Relaxed structures from a DFT study of these cases:
- a single Cu adatom on TiN(111), with a full layer of O in the places of the next N
- a 2-atom Cu cluster on TiN(111), with a full layer of O in the places of the next N
- a 3-atom Cu cluster on TiN(111), with a full layer of O in the places of the next N
- a 4-atom Cu cluster on TiN(111), with a full layer of O in the places of the next N
- a 5-atom Cu cluster on TiN(111), with a full layer of O in the places of the next N
- a 6-atom Cu cluster on TiN(111), with a full layer of O in the places of the next N

They can include metastable forms and reference structures, such as a clean host or a free molecule. Learned potentials proposed many of the starting structures, and made any amorphous part.

A slab (Cu2N36O24Ti48, net moment 0.8 μB), relaxed in r2SCAN+rVV10 with the first 48 atoms held:
110
Lattice="10.3475 0 0 -5.1737 8.9612 0 0 0 27.7" pbc="T T F"
O 1.725 0 2
O 6.898 0 2
O -0.862 1.494 2
O 4.311 1.494 2
O 1.725 2.987 2
O 6.898 2.987 2
O -0.862 4.481 2
O 4.311 4.481 2
O -3.449 5.974 2
O 1.725 5.974 2
O -0.862 7.468 2
O 4.311 7.468 2
Ti 3.449 0 2.95
Ti 8.623 0 2.95
Ti 0.862 1.494 2.95
Ti 6.036 1.494 2.95
Ti -1.725 2.987 2.95
Ti 3.449 2.987 2.95
Ti 0.862 4.481 2.95
Ti 6.036 4.481 2.95
Ti -1.725 5.974 2.95
Ti 3.449 5.974 2.95
Ti -4.312 7.468 2.95
Ti 0.862 7.468 2.95
N 0 0 4.17
N 5.174 0 4.17
N 2.587 1.494 4.17
N 7.761 1.494 4.17
N 0 2.987 4.17
N 5.174 2.987 4.17
N -2.587 4.481 4.17
N 2.587 4.481 4.17
N 0 5.974 4.17
N 5.174 5.974 4.17
N -2.587 7.468 4.17
N 2.587 7.468 4.17
Ti 1.725 0 5.389
Ti 6.898 0 5.389
Ti -0.862 1.494 5.389
Ti 4.311 1.494 5.389
Ti 1.725 2.987 5.389
Ti 6.898 2.987 5.389
Ti -0.862 4.481 5.389
Ti 4.311 4.481 5.389
Ti -3.449 5.974 5.389
Ti 1.725 5.974 5.389
Ti -0.862 7.468 5.389
Ti 4.311 7.468 5.389
N 8.623 0.004 6.611
N 0.861 1.494 6.612
N 6.034 1.493 6.612
N -1.726 2.989 6.608
N 3.449 2.983 6.611
N 0.865 4.479 6.607
N 6.035 4.48 6.606
N -1.724 5.974 6.605
N 3.452 5.974 6.61
N -4.313 7.469 6.606
N 0.865 7.469 6.607
N -1.726 8.96 6.608
Ti 2.587 1.486 7.825
Ti 7.761 1.501 7.824
Ti -0.004 2.992 7.821
Ti 5.177 2.997 7.825
Ti 2.59 4.478 7.817
Ti 7.754 4.482 7.821
Ti 0.002 5.974 7.813
Ti 5.18 5.974 7.819
Ti -2.594 7.466 7.82
Ti 2.59 7.47 7.817
Ti -0.004 8.956 7.82
Ti 5.176 8.951 7.825
N -0.853 4.467 9.048
N 6.889 5.974 9.048
N -0.853 7.482 9.048
N 1.73 0.007 9.062
N 6.899 0 9.065
N -0.863 1.494 9.066
N 4.311 1.493 9.066
N 1.725 2.988 9.065
N 6.903 2.981 9.063
N 4.304 4.477 9.057
N 1.717 5.974 9.057
N 4.304 7.471 9.057
Ti 6.041 4.463 10.242
Ti -1.703 5.974 10.178
Ti -4.305 7.486 10.242
Ti 8.623 0.003 10.316
Ti 0.856 1.492 10.305
Ti 6.029 1.498 10.305
Ti -1.731 2.997 10.309
Ti 3.449 2.986 10.315
Ti 0.861 4.483 10.314
Ti 3.436 5.975 10.261
Ti 0.861 7.467 10.316
Ti -1.731 8.953 10.31
O 2.587 1.493 11.237
O 7.76 1.494 11.237
O 0.001 2.994 11.239
O 5.167 2.989 11.24
O 2.586 4.479 11.238
O -0.003 5.975 11.24
O 2.585 7.47 11.237
O 0.001 8.954 11.239
O 5.167 8.96 11.239
O -2.579 4.502 11.299
O 5.147 5.974 11.308
O -2.579 7.447 11.298
Cu -2.626 5.974 12.707
Cu 5.452 5.975 13.165

A slab (Cu2N36O24Ti48, net moment 0.3 μB), relaxed in r2SCAN+rVV10 with the first 48 atoms held:
110
Lattice="10.3475 0 0 -5.1737 8.9612 0 0 0 27.7" pbc="T T F"
O 1.725 0 2
O 6.898 0 2
O -0.862 1.494 2
O 4.311 1.494 2
O 1.725 2.987 2
O 6.898 2.987 2
O -0.862 4.481 2
O 4.311 4.481 2
O -3.449 5.974 2
O 1.725 5.974 2
O -0.862 7.468 2
O 4.311 7.468 2
Ti 3.449 0 2.95
Ti 8.623 0 2.95
Ti 0.862 1.494 2.95
Ti 6.036 1.494 2.95
Ti -1.725 2.987 2.95
Ti 3.449 2.987 2.95
Ti 0.862 4.481 2.95
Ti 6.036 4.481 2.95
Ti -1.725 5.974 2.95
Ti 3.449 5.974 2.95
Ti -4.312 7.468 2.95
Ti 0.862 7.468 2.95
N 0 0 4.17
N 5.174 0 4.17
N 2.587 1.494 4.17
N 7.761 1.494 4.17
N 0 2.987 4.17
N 5.174 2.987 4.17
N -2.587 4.481 4.17
N 2.587 4.481 4.17
N 0 5.974 4.17
N 5.174 5.974 4.17
N -2.587 7.468 4.17
N 2.587 7.468 4.17
Ti 1.725 0 5.389
Ti 6.898 0 5.389
Ti -0.862 1.494 5.389
Ti 4.311 1.494 5.389
Ti 1.725 2.987 5.389
Ti 6.898 2.987 5.389
Ti -0.862 4.481 5.389
Ti 4.311 4.481 5.389
Ti -3.449 5.974 5.389
Ti 1.725 5.974 5.389
Ti -0.862 7.468 5.389
Ti 4.311 7.468 5.389
N 3.451 0 6.607
N 8.623 0 6.605
N 0.862 1.492 6.607
N 6.035 1.495 6.606
N 3.448 2.988 6.607
N 8.622 2.986 6.607
N 0.861 4.479 6.606
N 6.035 4.482 6.607
N -1.723 5.974 6.607
N 3.449 5.974 6.606
N -4.31 7.468 6.606
N 0.862 7.468 6.606
Ti 5.177 -0.001 7.815
Ti 2.587 1.493 7.807
Ti 7.759 1.49 7.815
Ti -0.002 2.984 7.814
Ti 5.172 2.99 7.814
Ti -2.587 4.48 7.807
Ti 2.585 4.483 7.816
Ti 0.003 5.975 7.816
Ti 5.171 5.976 7.815
Ti -2.584 7.467 7.814
Ti 2.587 7.467 7.811
Ti 5.171 8.958 7.815
N 1.725 0.001 9.058
N 6.897 0.003 9.055
N -0.859 1.499 9.055
N 4.311 1.494 9.058
N 1.725 2.987 9.058
N 6.899 2.988 9.058
N -0.863 4.481 9.058
N 4.315 4.476 9.055
N -3.449 5.974 9.058
N 1.723 5.972 9.055
N -0.868 7.468 9.055
N 4.314 7.468 9.055
Ti 3.452 0.001 10.302
Ti 8.631 0.014 10.258
Ti 0.862 1.493 10.301
Ti 6.039 1.49 10.307
Ti 3.448 2.99 10.302
Ti 8.622 2.986 10.301
Ti 0.865 4.486 10.307
Ti 6.036 4.484 10.302
Ti -1.722 5.975 10.301
Ti 3.457 5.962 10.259
Ti 0.848 7.468 10.26
Ti 6.032 7.469 10.307
O 5.174 0.006 11.228
O 2.587 1.494 11.226
O 7.756 1.497 11.228
O 0 2.987 11.225
O 5.174 2.987 11.225
O -2.587 4.481 11.226
O 2.582 4.478 11.228
O 0 5.969 11.228
O 5.179 5.978 11.228
O -2.587 7.468 11.225
O -5.169 8.959 11.228
O 2.586 7.468 11.284
Cu 2.632 7.516 13.142
Cu 2.698 7.582 15.329

A slab (Cu2N36O24Ti48, net moment 0.3 μB), relaxed in r2SCAN+rVV10 with the first 48 atoms held:
110
Lattice="10.3475 0 0 -5.1737 8.9612 0 0 0 27.7" pbc="T T F"
O 1.725 0 2
O 6.898 0 2
O -0.862 1.494 2
O 4.311 1.494 2
O 1.725 2.987 2
O 6.898 2.987 2
O -0.862 4.481 2
O 4.311 4.481 2
O -3.449 5.974 2
O 1.725 5.974 2
O -0.862 7.468 2
O 4.311 7.468 2
Ti 3.449 0 2.95
Ti 8.623 0 2.95
Ti 0.862 1.494 2.95
Ti 6.036 1.494 2.95
Ti -1.725 2.987 2.95
Ti 3.449 2.987 2.95
Ti 0.862 4.481 2.95
Ti 6.036 4.481 2.95
Ti -1.725 5.974 2.95
Ti 3.449 5.974 2.95
Ti -4.312 7.468 2.95
Ti 0.862 7.468 2.95
N 0 0 4.17
N 5.174 0 4.17
N 2.587 1.494 4.17
N 7.761 1.494 4.17
N 0 2.987 4.17
N 5.174 2.987 4.17
N -2.587 4.481 4.17
N 2.587 4.481 4.17
N 0 5.974 4.17
N 5.174 5.974 4.17
N -2.587 7.468 4.17
N 2.587 7.468 4.17
Ti 1.725 0 5.389
Ti 6.898 0 5.389
Ti -0.862 1.494 5.389
Ti 4.311 1.494 5.389
Ti 1.725 2.987 5.389
Ti 6.898 2.987 5.389
Ti -0.862 4.481 5.389
Ti 4.311 4.481 5.389
Ti -3.449 5.974 5.389
Ti 1.725 5.974 5.389
Ti -0.862 7.468 5.389
Ti 4.311 7.468 5.389
N 8.622 0.002 6.607
N 0.861 1.492 6.607
N 6.035 1.495 6.607
N -1.726 2.989 6.607
N 3.448 2.986 6.607
N 0.864 4.481 6.607
N 6.036 4.481 6.606
N -1.722 5.975 6.607
N 3.449 5.974 6.606
N -4.312 7.468 6.606
N 0.864 7.468 6.607
N -1.726 8.96 6.607
Ti 5.174 0.001 7.805
Ti 2.584 1.491 7.813
Ti 7.759 1.497 7.815
Ti 0 2.987 7.806
Ti 5.173 2.99 7.817
Ti -2.589 4.485 7.816
Ti 2.59 4.482 7.818
Ti 0.003 5.975 7.816
Ti 5.173 5.975 7.812
Ti -2.589 7.465 7.818
Ti 2.591 7.467 7.816
Ti 5.173 8.959 7.819
N 1.728 0.006 9.056
N 6.897 0.002 9.059
N -0.862 1.495 9.059
N 4.313 1.494 9.058
N 1.724 2.987 9.059
N 6.901 2.982 9.056
N -0.862 4.481 9.059
N 4.31 4.478 9.055
N -3.445 5.975 9.056
N 1.719 5.975 9.056
N -0.861 7.469 9.059
N 4.31 7.471 9.056
Ti 3.448 -0.001 10.298
Ti 0.863 1.493 10.302
Ti 6.036 1.497 10.309
Ti -1.722 2.99 10.296
Ti 3.452 2.994 10.31
Ti 0.866 4.482 10.302
Ti 6.045 4.472 10.258
Ti -1.73 5.974 10.314
Ti 3.435 5.977 10.256
Ti -4.303 7.479 10.259
Ti 0.865 7.469 10.298
Ti 3.455 8.957 10.311
O 5.175 0.003 11.225
O 10.342 0.004 11.229
O 2.588 1.495 11.225
O 7.759 1.494 11.225
O 0.001 2.987 11.226
O 5.169 2.983 11.228
O -2.581 4.484 11.228
O 2.587 4.473 11.229
O -0.001 5.975 11.225
O -2.581 7.466 11.228
O 2.587 7.476 11.228
O 5.177 5.974 11.285
Cu 4.93 5.972 13.128
Cu 4.611 5.969 15.294

A slab (Cu2N36O24Ti48, net moment 0.6 μB), relaxed in RPBE with the first 48 atoms held:
110
Lattice="10.3475 0 0 -5.1737 8.9612 0 0 0 27.7" pbc="T T F"
O 1.725 0 2
O 6.898 0 2
O -0.862 1.494 2
O 4.311 1.494 2
O 1.725 2.987 2
O 6.898 2.987 2
O -0.862 4.481 2
O 4.311 4.481 2
O -3.449 5.974 2
O 1.725 5.974 2
O -0.862 7.468 2
O 4.311 7.468 2
Ti 3.449 0 2.95
Ti 8.623 0 2.95
Ti 0.862 1.494 2.95
Ti 6.036 1.494 2.95
Ti -1.725 2.987 2.95
Ti 3.449 2.987 2.95
Ti 0.862 4.481 2.95
Ti 6.036 4.481 2.95
Ti -1.725 5.974 2.95
Ti 3.449 5.974 2.95
Ti -4.312 7.468 2.95
Ti 0.862 7.468 2.95
N 0 0 4.17
N 5.174 0 4.17
N 2.587 1.494 4.17
N 7.761 1.494 4.17
N 0 2.987 4.17
N 5.174 2.987 4.17
N -2.587 4.481 4.17
N 2.587 4.481 4.17
N 0 5.974 4.17
N 5.174 5.974 4.17
N -2.587 7.468 4.17
N 2.587 7.468 4.17
Ti 1.725 0 5.389
Ti 6.898 0 5.389
Ti -0.862 1.494 5.389
Ti 4.311 1.494 5.389
Ti 1.725 2.987 5.389
Ti 6.898 2.987 5.389
Ti -0.862 4.481 5.389
Ti 4.311 4.481 5.389
Ti -3.449 5.974 5.389
Ti 1.725 5.974 5.389
Ti -0.862 7.468 5.389
Ti 4.311 7.468 5.389
N 3.448 0 6.639
N 8.624 0.002 6.642
N 0.865 1.494 6.64
N 6.037 1.494 6.639
N -1.721 2.987 6.641
N 3.45 2.986 6.639
N 0.863 4.483 6.642
N 6.035 4.479 6.64
N -1.727 5.974 6.642
N 3.447 5.974 6.642
N 0.86 7.471 6.642
N 6.034 7.465 6.641
Ti 0.005 0.001 7.872
Ti 5.169 0.009 7.882
Ti 2.592 1.496 7.874
Ti 7.758 1.498 7.876
Ti 0.006 2.987 7.876
Ti 5.169 2.984 7.874
Ti 2.591 4.473 7.878
Ti 7.757 4.477 7.872
Ti -0.002 5.976 7.87
Ti 5.171 5.968 7.876
Ti -2.589 7.472 7.876
Ti 2.586 7.47 7.87
N 4.312 1.494 9.131
N 9.481 1.493 9.132
N 1.718 2.99 9.129
N 6.903 2.989 9.131
N -0.863 4.481 9.136
N 4.312 4.488 9.129
N -3.447 5.978 9.131
N 1.724 5.976 9.135
N -0.859 7.462 9.133
N 4.311 7.469 9.136
N -3.453 8.958 9.131
N 1.728 8.956 9.133
Ti 3.445 2.994 10.318
Ti 8.62 0.003 10.399
Ti 0.852 1.489 10.36
Ti 6.041 1.486 10.354
Ti -1.722 2.99 10.403
Ti 0.869 4.478 10.4
Ti 6.045 4.488 10.361
Ti -1.725 5.978 10.399
Ti 3.449 5.968 10.4
Ti 0.856 7.479 10.407
Ti 6.033 7.467 10.403
Ti -1.72 8.953 10.354
O 5.174 0.001 11.363
O 7.766 1.497 11.362
O 0.001 2.99 11.363
O -2.583 4.481 11.363
O 2.584 4.486 11.362
O 0.001 5.974 11.36
O 5.171 5.975 11.363
O -2.593 7.465 11.362
O 2.586 7.467 11.36
O 5.172 8.958 11.363
O 2.573 1.483 11.45
O 5.19 2.994 11.45
Cu 2.848 1.671 13.38
Cu 4.886 2.849 13.38

A slab (Cu2N36O24Ti48, net moment 0.7 μB), relaxed in PBEsol with the first 48 atoms held:
110
Lattice="10.3475 0 0 -5.1737 8.9612 0 0 0 27.7" pbc="T T F"
O 1.725 0 2
O 6.898 0 2
O -0.862 1.494 2
O 4.311 1.494 2
O 1.725 2.987 2
O 6.898 2.987 2
O -0.862 4.481 2
O 4.311 4.481 2
O -3.449 5.974 2
O 1.725 5.974 2
O -0.862 7.468 2
O 4.311 7.468 2
Ti 3.449 0 2.95
Ti 8.623 0 2.95
Ti 0.862 1.494 2.95
Ti 6.036 1.494 2.95
Ti -1.725 2.987 2.95
Ti 3.449 2.987 2.95
Ti 0.862 4.481 2.95
Ti 6.036 4.481 2.95
Ti -1.725 5.974 2.95
Ti 3.449 5.974 2.95
Ti -4.312 7.468 2.95
Ti 0.862 7.468 2.95
N 0 0 4.17
N 5.174 0 4.17
N 2.587 1.494 4.17
N 7.761 1.494 4.17
N 0 2.987 4.17
N 5.174 2.987 4.17
N -2.587 4.481 4.17
N 2.587 4.481 4.17
N 0 5.974 4.17
N 5.174 5.974 4.17
N -2.587 7.468 4.17
N 2.587 7.468 4.17
Ti 1.725 0 5.389
Ti 6.898 0 5.389
Ti -0.862 1.494 5.389
Ti 4.311 1.494 5.389
Ti 1.725 2.987 5.389
Ti 6.898 2.987 5.389
Ti -0.862 4.481 5.389
Ti 4.311 4.481 5.389
Ti -3.449 5.974 5.389
Ti 1.725 5.974 5.389
Ti -0.862 7.468 5.389
Ti 4.311 7.468 5.389
N 3.448 0 6.593
N 8.623 0.002 6.595
N 0.865 1.494 6.594
N 6.036 1.494 6.593
N -1.721 2.987 6.594
N 3.45 2.986 6.593
N 0.864 4.483 6.595
N 6.035 4.478 6.594
N -1.726 5.975 6.595
N 3.447 5.974 6.595
N 0.86 7.471 6.595
N 6.034 7.465 6.594
Ti 0.004 0.001 7.793
Ti 5.169 0.009 7.805
Ti 2.592 1.496 7.8
Ti 7.76 1.497 7.798
Ti 0.007 2.987 7.798
Ti 5.169 2.984 7.799
Ti 2.591 4.474 7.801
Ti 7.758 4.477 7.792
Ti -0.002 5.977 7.792
Ti 5.17 5.968 7.798
Ti -2.59 7.471 7.798
Ti 2.585 7.47 7.792
N 4.311 1.494 9.026
N 9.48 1.493 9.022
N 1.718 2.99 9.022
N 6.904 2.989 9.022
N -0.862 4.481 9.027
N 4.312 4.488 9.022
N -3.446 5.978 9.022
N 1.724 5.976 9.027
N -0.859 7.462 9.024
N 4.311 7.468 9.027
N -3.454 8.957 9.022
N 1.728 8.955 9.024
Ti 0.844 1.489 10.222
Ti 6.045 1.481 10.216
Ti 3.443 2.998 10.18
Ti 6.05 4.494 10.222
Ti -1.718 8.948 10.217
Ti 8.62 0.002 10.26
Ti -1.723 2.99 10.264
Ti 0.869 4.478 10.264
Ti -1.724 5.978 10.26
Ti 3.449 5.968 10.263
Ti 0.857 7.479 10.268
Ti 6.033 7.468 10.264
O 5.173 0.002 11.196
O 7.767 1.498 11.192
O 0 2.991 11.194
O -2.581 4.481 11.193
O 2.583 4.488 11.196
O 0.001 5.974 11.189
O 5.171 5.976 11.194
O -2.593 7.464 11.192
O 2.586 7.467 11.189
O 5.17 8.956 11.193
O 2.563 1.474 11.27
O 5.203 2.998 11.27
Cu 2.874 1.7 13.098
Cu 4.851 2.841 13.097

A slab (Cu2N36O24Ti48, net moment 0.3 μB), relaxed in RPBE with the first 48 atoms held:
110
Lattice="10.3475 0 0 -5.1737 8.9612 0 0 0 27.7" pbc="T T F"
O 1.725 0 2
O 6.898 0 2
O -0.862 1.494 2
O 4.311 1.494 2
O 1.725 2.987 2
O 6.898 2.987 2
O -0.862 4.481 2
O 4.311 4.481 2
O -3.449 5.974 2
O 1.725 5.974 2
O -0.862 7.468 2
O 4.311 7.468 2
Ti 3.449 0 2.95
Ti 8.623 0 2.95
Ti 0.862 1.494 2.95
Ti 6.036 1.494 2.95
Ti -1.725 2.987 2.95
Ti 3.449 2.987 2.95
Ti 0.862 4.481 2.95
Ti 6.036 4.481 2.95
Ti -1.725 5.974 2.95
Ti 3.449 5.974 2.95
Ti -4.312 7.468 2.95
Ti 0.862 7.468 2.95
N 0 0 4.17
N 5.174 0 4.17
N 2.587 1.494 4.17
N 7.761 1.494 4.17
N 0 2.987 4.17
N 5.174 2.987 4.17
N -2.587 4.481 4.17
N 2.587 4.481 4.17
N 0 5.974 4.17
N 5.174 5.974 4.17
N -2.587 7.468 4.17
N 2.587 7.468 4.17
Ti 1.725 0 5.389
Ti 6.898 0 5.389
Ti -0.862 1.494 5.389
Ti 4.311 1.494 5.389
Ti 1.725 2.987 5.389
Ti 6.898 2.987 5.389
Ti -0.862 4.481 5.389
Ti 4.311 4.481 5.389
Ti -3.449 5.974 5.389
Ti 1.725 5.974 5.389
Ti -0.862 7.468 5.389
Ti 4.311 7.468 5.389
N 3.451 0 6.64
N 8.623 0 6.639
N 0.862 1.492 6.64
N 6.035 1.495 6.639
N 3.448 2.989 6.64
N 8.622 2.986 6.64
N 0.862 4.479 6.639
N 6.035 4.482 6.64
N -1.723 5.974 6.64
N 3.449 5.975 6.639
N -4.31 7.468 6.639
N 0.863 7.468 6.639
Ti 5.178 -0.001 7.873
Ti 2.587 1.493 7.864
Ti 7.759 1.49 7.873
Ti -0.002 2.984 7.87
Ti 5.172 2.99 7.87
Ti -2.587 4.48 7.864
Ti 2.585 4.484 7.873
Ti 0.004 5.975 7.873
Ti 5.171 5.977 7.873
Ti -2.583 7.468 7.87
Ti 2.587 7.468 7.868
Ti 5.171 8.958 7.873
N 1.726 0 9.133
N 6.897 0.002 9.131
N -0.86 1.498 9.13
N 4.311 1.495 9.133
N 1.724 2.986 9.133
N 6.898 2.989 9.133
N -0.863 4.48 9.133
N 4.314 4.477 9.13
N -3.448 5.974 9.133
N 1.724 5.973 9.131
N -0.867 7.468 9.13
N 4.314 7.468 9.131
Ti 3.453 0.001 10.395
Ti 8.628 0.01 10.355
Ti 0.861 1.491 10.394
Ti 6.039 1.491 10.399
Ti 3.448 2.991 10.395
Ti 8.621 2.985 10.394
Ti 0.865 4.485 10.4
Ti 6.035 4.485 10.395
Ti -1.721 5.974 10.394
Ti 3.454 5.966 10.355
Ti 0.853 7.468 10.356
Ti 6.032 7.469 10.399
O 5.175 0.007 11.355
O 2.587 1.494 11.352
O 7.755 1.496 11.355
O 0 2.986 11.353
O 5.173 2.988 11.352
O -2.587 4.481 11.352
O 2.582 4.478 11.355
O 0.001 5.969 11.355
O 5.179 5.978 11.355
O -2.586 7.468 11.352
O 2.587 7.468 11.447
O -5.169 8.957 11.355
Cu 2.619 7.501 13.372
Cu 2.671 7.547 15.623

A slab (Cu2N36O24Ti48, net moment 0.2 μB), relaxed in PBEsol with the first 48 atoms held:
110
Lattice="10.3475 0 0 -5.1737 8.9612 0 0 0 27.7" pbc="T T F"
O 1.725 0 2
O 6.898 0 2
O -0.862 1.494 2
O 4.311 1.494 2
O 1.725 2.987 2
O 6.898 2.987 2
O -0.862 4.481 2
O 4.311 4.481 2
O -3.449 5.974 2
O 1.725 5.974 2
O -0.862 7.468 2
O 4.311 7.468 2
Ti 3.449 0 2.95
Ti 8.623 0 2.95
Ti 0.862 1.494 2.95
Ti 6.036 1.494 2.95
Ti -1.725 2.987 2.95
Ti 3.449 2.987 2.95
Ti 0.862 4.481 2.95
Ti 6.036 4.481 2.95
Ti -1.725 5.974 2.95
Ti 3.449 5.974 2.95
Ti -4.312 7.468 2.95
Ti 0.862 7.468 2.95
N 0 0 4.17
N 5.174 0 4.17
N 2.587 1.494 4.17
N 7.761 1.494 4.17
N 0 2.987 4.17
N 5.174 2.987 4.17
N -2.587 4.481 4.17
N 2.587 4.481 4.17
N 0 5.974 4.17
N 5.174 5.974 4.17
N -2.587 7.468 4.17
N 2.587 7.468 4.17
Ti 1.725 0 5.389
Ti 6.898 0 5.389
Ti -0.862 1.494 5.389
Ti 4.311 1.494 5.389
Ti 1.725 2.987 5.389
Ti 6.898 2.987 5.389
Ti -0.862 4.481 5.389
Ti 4.311 4.481 5.389
Ti -3.449 5.974 5.389
Ti 1.725 5.974 5.389
Ti -0.862 7.468 5.389
Ti 4.311 7.468 5.389
N 3.451 0 6.593
N 8.622 -0.001 6.592
N 0.861 1.492 6.593
N 6.035 1.495 6.593
N 3.448 2.989 6.594
N 8.622 2.986 6.593
N 0.862 4.479 6.593
N 6.035 4.482 6.593
N -1.723 5.974 6.593
N 3.449 5.975 6.592
N -4.31 7.468 6.593
N 0.863 7.468 6.592
Ti 5.177 -0.001 7.794
Ti 2.587 1.493 7.785
Ti 7.759 1.49 7.794
Ti -0.002 2.984 7.792
Ti 5.172 2.99 7.792
Ti -2.587 4.48 7.785
Ti 2.585 4.484 7.794
Ti 0.003 5.975 7.794
Ti 5.171 5.977 7.794
Ti -2.584 7.468 7.792
Ti 2.587 7.468 7.792
Ti 5.171 8.958 7.794
N 1.725 0.001 9.024
N 6.897 0.002 9.023
N -0.86 1.498 9.022
N 4.311 1.494 9.024
N 1.725 2.986 9.024
N 6.899 2.988 9.024
N -0.863 4.481 9.024
N 4.314 4.476 9.022
N -3.449 5.974 9.024
N 1.723 5.972 9.023
N -0.867 7.468 9.022
N 4.314 7.468 9.023
Ti 8.631 0.014 10.218
Ti 3.457 5.962 10.218
Ti 0.848 7.468 10.219
Ti 3.452 0.001 10.256
Ti 0.862 1.492 10.256
Ti 6.039 1.49 10.262
Ti 3.448 2.99 10.256
Ti 8.622 2.986 10.256
Ti 0.865 4.486 10.262
Ti 6.036 4.484 10.257
Ti -1.722 5.974 10.256
Ti 6.031 7.469 10.262
O 5.173 0.007 11.186
O 2.587 1.494 11.183
O 7.755 1.498 11.186
O 0 2.987 11.182
O 5.174 2.987 11.182
O -2.587 4.481 11.183
O 2.582 4.476 11.185
O -0.001 5.968 11.186
O 5.18 5.977 11.186
O -2.587 7.468 11.182
O -5.167 8.959 11.186
O 2.586 7.467 11.255
Cu 2.634 7.516 13.101
Cu 2.698 7.577 15.292

A slab (Cu3N36O24Ti48), relaxed in r2SCAN+rVV10 with the first 48 atoms held:
111
Lattice="10.3475 0 0 -5.1737 8.9612 0 0 0 27.7" pbc="T T F"
O 1.725 0 2
O 6.898 0 2
O -0.862 1.494 2
O 4.311 1.494 2
O 1.725 2.987 2
O 6.898 2.987 2
O -0.862 4.481 2
O 4.311 4.481 2
O -3.449 5.974 2
O 1.725 5.974 2
O -0.862 7.468 2
O 4.311 7.468 2
Ti 3.449 0 2.95
Ti 8.623 0 2.95
Ti 0.862 1.494 2.95
Ti 6.036 1.494 2.95
Ti -1.725 2.987 2.95
Ti 3.449 2.987 2.95
Ti 0.862 4.481 2.95
Ti 6.036 4.481 2.95
Ti -1.725 5.974 2.95
Ti 3.449 5.974 2.95
Ti -4.312 7.468 2.95
Ti 0.862 7.468 2.95
N 0 0 4.17
N 5.174 0 4.17
N 2.587 1.494 4.17
N 7.761 1.494 4.17
N 0 2.987 4.17
N 5.174 2.987 4.17
N -2.587 4.481 4.17
N 2.587 4.481 4.17
N 0 5.974 4.17
N 5.174 5.974 4.17
N -2.587 7.468 4.17
N 2.587 7.468 4.17
Ti 1.725 0 5.389
Ti 6.898 0 5.389
Ti -0.862 1.494 5.389
Ti 4.311 1.494 5.389
Ti 1.725 2.987 5.389
Ti 6.898 2.987 5.389
Ti -0.862 4.481 5.389
Ti 4.311 4.481 5.389
Ti -3.449 5.974 5.389
Ti 1.725 5.974 5.389
Ti -0.862 7.468 5.389
Ti 4.311 7.468 5.389
N 3.449 0.003 6.609
N 0.862 1.493 6.608
N 6.042 1.493 6.609
N -1.722 2.989 6.609
N 3.449 2.984 6.609
N 0.86 4.479 6.609
N 6.036 4.481 6.608
N -1.728 5.98 6.609
N 3.446 5.969 6.609
N 0.862 7.468 6.608
N 6.033 7.469 6.609
N 3.451 8.96 6.609
Ti 0.004 0.007 7.832
Ti 5.176 0.002 7.813
Ti 2.578 1.493 7.831
Ti 7.773 1.493 7.826
Ti 0.004 2.98 7.831
Ti 5.176 2.985 7.813
Ti -2.587 4.483 7.813
Ti 2.58 4.47 7.825
Ti -0.003 5.975 7.813
Ti 5.171 5.973 7.813
Ti -2.593 7.478 7.826
Ti 2.587 7.464 7.813
N 4.319 1.494 9.055
N 9.481 1.494 9.061
N 1.727 2.991 9.061
N 6.893 2.989 9.058
N -0.866 4.487 9.055
N 4.315 4.485 9.058
N 1.726 5.98 9.058
N 6.9 5.969 9.058
N -0.858 7.464 9.058
N 4.308 7.461 9.056
N -3.447 8.957 9.061
N 1.719 8.96 9.058
Ti 0.862 1.494 10.215
Ti 8.612 0.003 10.27
Ti 6.037 1.495 10.313
Ti 3.454 2.999 10.269
Ti 8.613 2.986 10.269
Ti 0.87 4.491 10.269
Ti 6.037 4.481 10.31
Ti -1.724 5.975 10.313
Ti 3.45 5.975 10.313
Ti -4.304 7.459 10.27
Ti 0.862 7.469 10.31
Ti -1.721 8.952 10.27
O 5.182 0.002 11.236
O 7.762 1.494 11.239
O 5.182 2.986 11.236
O -2.59 4.489 11.236
O 2.586 4.479 11.239
O -0.005 5.981 11.236
O 5.168 5.968 11.236
O -2.588 7.469 11.239
O 2.584 7.46 11.236
O 2.648 1.494 11.305
O -0.03 3.041 11.305
O 5.143 8.908 11.305
Cu 0.196 0.347 13.174
Cu 2.193 1.5 13.174
Cu 0.196 2.652 13.176
